Relaxed surfaces of HfNi2Si (Pnma)

Miller indices refer to the conventional cell with roughly a = 6.7 Å, b = 6.4 Å, c = 5.0 Å. A slab's termination, or an adsorbate's site, needn't be the most stable one. Unless it was free, the lattice is the bulk crystal's, which may come from another functional.

A (101) slab with H added as an adsorbate (HHf12Ni24Si12), relaxed in r2SCAN with the first 24 atoms held:
49
Lattice="6.2702 0 0 0 8.4653 0 0 0 26.2548" pbc="T T F"
Hf 4.703 6.727 6.497
Si 1.568 5.594 6.726
Hf 1.568 2.835 6.812
Ni 3.512 0.656 6.867
Ni 5.893 0.656 6.867
Si 4.703 2.572 7.397
Ni 3.465 4.495 7.601
Ni 5.94 4.495 7.601
Si 1.568 0.33 7.846
Ni 0.318 6.929 8.226
Ni 2.817 6.929 8.226
Ni 0.326 2.181 8.944
Ni 2.809 2.181 8.944
Si 4.703 5.888 9.007
Hf 4.703 0.25 9.088
Hf 1.568 4.904 9.461
Hf 4.703 3.504 10.235
Hf 1.568 8.288 10.566
Si 1.568 2.59 10.828
Ni 3.461 6.304 10.822
Ni 5.944 6.304 10.822
Ni 3.461 1.494 11.539
Ni 5.945 1.494 11.539
Si 4.703 8.053 11.727
Si 1.568 5.948 12.019
Ni 0.325 4.042 12.226
Ni 2.811 4.043 12.226
Si 4.703 2.947 12.941
Ni 0.324 7.692 12.931
Ni 2.812 7.692 12.931
Hf 4.702 5.715 13.199
Hf 1.568 2.028 13.508
Hf 4.704 0.622 14.297
Hf 1.568 5.292 14.648
Si 1.567 8.112 14.735
Ni 3.455 3.371 14.835
Ni 5.951 3.371 14.835
Ni 3.45 7.056 15.521
Ni 5.957 7.056 15.523
Si 4.704 5.21 15.948
Ni 0.327 1.031 16.146
Ni 2.81 1.031 16.145
Si 1.568 2.931 16.316
Ni 0.376 4.834 16.923
Ni 2.761 4.835 16.922
Hf 4.703 2.675 16.953
Si 4.702 8.372 17.047
Hf 1.569 7.358 17.252
H 1.569 5.339 17.97

A (101) slab with H added as an adsorbate (HHf12Ni24Si12), relaxed in r2SCAN with the first 24 atoms held:
49
Lattice="6.2702 0 0 0 8.4653 0 0 0 26.2548" pbc="T T F"
Hf 4.703 6.727 6.497
Si 1.568 5.594 6.726
Hf 1.568 2.835 6.812
Ni 3.512 0.656 6.867
Ni 5.893 0.656 6.867
Si 4.703 2.572 7.397
Ni 3.465 4.495 7.601
Ni 5.94 4.495 7.601
Si 1.568 0.33 7.846
Ni 0.318 6.929 8.226
Ni 2.817 6.929 8.226
Ni 0.326 2.181 8.944
Ni 2.809 2.181 8.944
Si 4.703 5.888 9.007
Hf 4.703 0.25 9.088
Hf 1.568 4.904 9.461
Hf 4.703 3.504 10.235
Hf 1.568 8.288 10.566
Si 1.568 2.59 10.828
Ni 3.461 6.304 10.822
Ni 5.944 6.304 10.822
Ni 3.461 1.494 11.539
Ni 5.945 1.494 11.539
Si 4.703 8.053 11.727
Si 1.566 5.944 12.039
Ni 0.325 4.035 12.209
Ni 2.809 4.036 12.216
Si 4.701 2.945 12.93
Ni 0.328 7.703 12.934
Ni 2.808 7.707 12.934
Hf 4.711 5.712 13.153
Hf 1.569 2.024 13.522
Hf 4.716 0.629 14.297
Hf 1.592 5.283 14.672
Ni 5.932 3.331 14.821
Ni 3.454 3.357 14.823
Si 1.557 8.102 14.757
Ni 3.456 7.064 15.543
Ni 5.947 7.054 15.551
Si 4.674 5.195 15.841
Ni 2.799 1.044 16.14
Ni 0.336 1.012 16.184
Si 1.533 2.958 16.337
Ni 0.371 4.876 16.825
Hf 4.654 2.73 16.998
Ni 2.823 4.794 17.028
Si 4.679 8.432 17.014
Hf 1.606 7.223 17.254
H 3.576 3.99 18.207

A (101) slab with H added as an adsorbate (HHf12Ni24Si12), relaxed in r2SCAN with the first 24 atoms held:
49
Lattice="6.2702 0 0 0 8.4653 0 0 0 26.2548" pbc="T T F"
Hf 4.703 6.727 6.497
Si 1.568 5.594 6.726
Hf 1.568 2.835 6.812
Ni 3.512 0.656 6.867
Ni 5.893 0.656 6.867
Si 4.703 2.572 7.397
Ni 3.465 4.495 7.601
Ni 5.94 4.495 7.601
Si 1.568 0.33 7.846
Ni 0.318 6.929 8.226
Ni 2.817 6.929 8.226
Ni 0.326 2.181 8.944
Ni 2.809 2.181 8.944
Si 4.703 5.888 9.007
Hf 4.703 0.25 9.088
Hf 1.568 4.904 9.461
Hf 4.703 3.504 10.235
Hf 1.568 8.288 10.566
Si 1.568 2.59 10.828
Ni 3.461 6.304 10.822
Ni 5.944 6.304 10.822
Ni 3.461 1.494 11.539
Ni 5.945 1.494 11.539
Si 4.703 8.053 11.727
Si 1.568 5.949 12.025
Ni 0.323 4.044 12.212
Ni 2.812 4.044 12.212
Si 4.703 2.938 12.926
Ni 0.323 7.694 12.94
Ni 2.812 7.694 12.94
Hf 4.703 5.707 13.188
Hf 1.568 2.036 13.511
Hf 4.703 0.626 14.314
Hf 1.568 5.291 14.657
Ni 3.459 3.348 14.806
Ni 5.946 3.348 14.806
Si 1.568 8.139 14.751
Ni 3.452 7.077 15.515
Ni 5.953 7.077 15.515
Si 4.703 5.226 15.914
Ni 0.309 1.028 16.2
Ni 2.826 1.028 16.2
Si 1.568 2.952 16.339
Hf 4.703 2.74 16.919
Ni 0.38 4.874 16.875
Ni 2.756 4.874 16.875
Si 4.703 8.368 17.06
Hf 1.568 7.257 17.244
H 4.703 7.749 18.444

A (101) slab with S added as an adsorbate (Hf12Ni24SSi12), relaxed in r2SCAN with the first 24 atoms held:
49
Lattice="6.2702 0 0 0 8.4653 0 0 0 26.2548" pbc="T T F"
Hf 4.703 6.727 6.497
Si 1.568 5.594 6.726
Hf 1.568 2.835 6.812
Ni 3.512 0.656 6.867
Ni 5.893 0.656 6.867
Si 4.703 2.572 7.397
Ni 3.465 4.495 7.601
Ni 5.94 4.495 7.601
Si 1.568 0.33 7.846
Ni 0.318 6.929 8.226
Ni 2.817 6.929 8.226
Ni 0.326 2.181 8.944
Ni 2.809 2.181 8.944
Si 4.703 5.888 9.007
Hf 4.703 0.25 9.088
Hf 1.568 4.904 9.461
Hf 4.703 3.504 10.235
Hf 1.568 8.288 10.566
Si 1.568 2.59 10.828
Ni 3.461 6.304 10.822
Ni 5.944 6.304 10.822
Ni 3.461 1.494 11.539
Ni 5.945 1.494 11.539
Si 4.703 8.053 11.727
Si 1.568 5.945 12.031
Ni 0.327 4.039 12.227
Ni 2.808 4.039 12.227
Si 4.703 2.952 12.942
Ni 0.326 7.697 12.932
Ni 2.809 7.697 12.932
Hf 4.703 5.715 13.176
Hf 1.568 1.999 13.5
Hf 4.703 0.628 14.288
Hf 1.568 5.274 14.666
Ni 3.456 3.36 14.84
Ni 5.95 3.36 14.84
Si 1.568 8.08 14.754
Ni 3.454 7.043 15.531
Ni 5.951 7.043 15.531
Si 4.703 5.183 15.891
Ni 0.316 1.027 16.121
Ni 2.819 1.027 16.121
Si 1.568 2.895 16.271
Hf 4.703 2.662 16.97
Ni 0.339 4.737 16.955
Ni 2.796 4.737 16.955
Si 4.703 8.384 17.01
Hf 1.568 7.357 17.319
S 1.568 5.35 18.683

A (101) slab with S added as an adsorbate (Hf12Ni24SSi12), relaxed in r2SCAN with the first 24 atoms held:
49
Lattice="6.2702 0 0 0 8.4653 0 0 0 26.2548" pbc="T T F"
Hf 4.703 6.727 6.497
Si 1.568 5.594 6.726
Hf 1.568 2.835 6.812
Ni 3.512 0.656 6.867
Ni 5.893 0.656 6.867
Si 4.703 2.572 7.397
Ni 3.465 4.495 7.601
Ni 5.94 4.495 7.601
Si 1.568 0.33 7.846
Ni 0.318 6.929 8.226
Ni 2.817 6.929 8.226
Ni 0.326 2.181 8.944
Ni 2.809 2.181 8.944
Si 4.703 5.888 9.007
Hf 4.703 0.25 9.088
Hf 1.568 4.904 9.461
Hf 4.703 3.504 10.235
Hf 1.568 8.288 10.566
Si 1.568 2.59 10.828
Ni 3.461 6.304 10.822
Ni 5.944 6.304 10.822
Ni 3.461 1.494 11.539
Ni 5.945 1.494 11.539
Si 4.703 8.053 11.727
Si 1.568 5.941 12.041
Ni 0.327 4.034 12.219
Ni 2.808 4.034 12.219
Si 4.703 2.944 12.933
Ni 0.325 7.7 12.933
Ni 2.81 7.7 12.933
Hf 4.703 5.714 13.142
Hf 1.568 2.033 13.531
Hf 4.703 0.631 14.288
Hf 1.568 5.276 14.689
Si 1.568 8.099 14.749
Ni 3.463 3.354 14.83
Ni 5.942 3.354 14.83
Ni 3.455 7.059 15.506
Ni 5.95 7.059 15.506
Si 4.703 5.186 15.807
Ni 0.344 1.025 16.158
Ni 2.791 1.025 16.158
Si 1.568 2.992 16.351
Hf 4.703 2.648 16.998
Ni 0.323 4.895 17
Ni 2.813 4.895 17
Si 4.703 8.384 16.992
Hf 1.568 7.228 17.263
S 4.703 4.702 18.342
